TaNb3Au (Cmmm)

TaNb3Au was built from Ta4Au (Fmmm; itself a constructed crystal) by replacing 75% of the Ta by Nb in an ordered pattern.

Method
The geometry is from r2SCAN (500 eV cutoff) under symmetry constraints. Values from the hybrid HSE06, PBEsol and the machine-learned potential PET-OMat-S follow a separate relaxation.

Computing times, on virtual CPUs of a shared AMD EPYC server
Method | k-points | One run
r2SCAN | 9×7×7 | 2.4 min on 1 CPU
PBEsol | 9×7×7 | 95 s on 1 CPU
r2SCAN+SOC | 9×7×7 | 2.6 min on 4 CPUs
HSE06 | 9×7×7 | 61 s on 16 CPUs
PET-OMat-S | n/a | under 1 s on 1 CPU
One run is the wall time to compute the 10-atom cell from scratch, at fixed geometry with those k-points, plus any analysis of its bands, orbitals and charges, which differs between methods.

HSE06 tends to make a metal's bands too wide and its moments too large, so a GGA is often nearer to measurement. The density of states is a broadened average over interpolated bands, and can be 20% or more from the value at the Fermi level itself.

Structure
Orthorhombic, Cmmm (No. 65), with a = 4.427 Å, b = 23.234 Å, c = 3.461 Å
Nb 4j (0, 0.3013, 1/2), 4j (0, 0.0991, 1/2), 4i (0, 0.4005, 0)
Ta 4i (0, 0.1997, 0)
Au 2a (0, 0, 0), 2c (0, 1/2, 1/2)

Properties
Property | r2SCAN | HSE06 | PBEsol | PET-OMat-S
Formation energy (eV/atom) | −0.084 | −0.081 | −0.084 | −0.067
Volume per atom (Å³) | 17.80 | 17.69 | 17.35 | 18.13
Bulk modulus (GPa) | n/a | n/a | 192 | 168
Density of states within 0.4 eV of E_F (states/eV per atom) | 0.92 | 0.76 | 0.93 | n/a
Shear modulus (GPa) | n/a | n/a | 48 | 36
Debye temperature from elasticity (K) | n/a | n/a | 255 | 223

It has no band gap in r2SCAN, and the states at the Fermi level are mainly Nb d. It has none in HSE06 either.

Stability
At 0 K, r2SCAN finds no imaginary vibration at the zone centre. Its r2SCAN energy of mixing from Ta4Au and Nb4Au in the Fmmm structure is −10 meV/atom.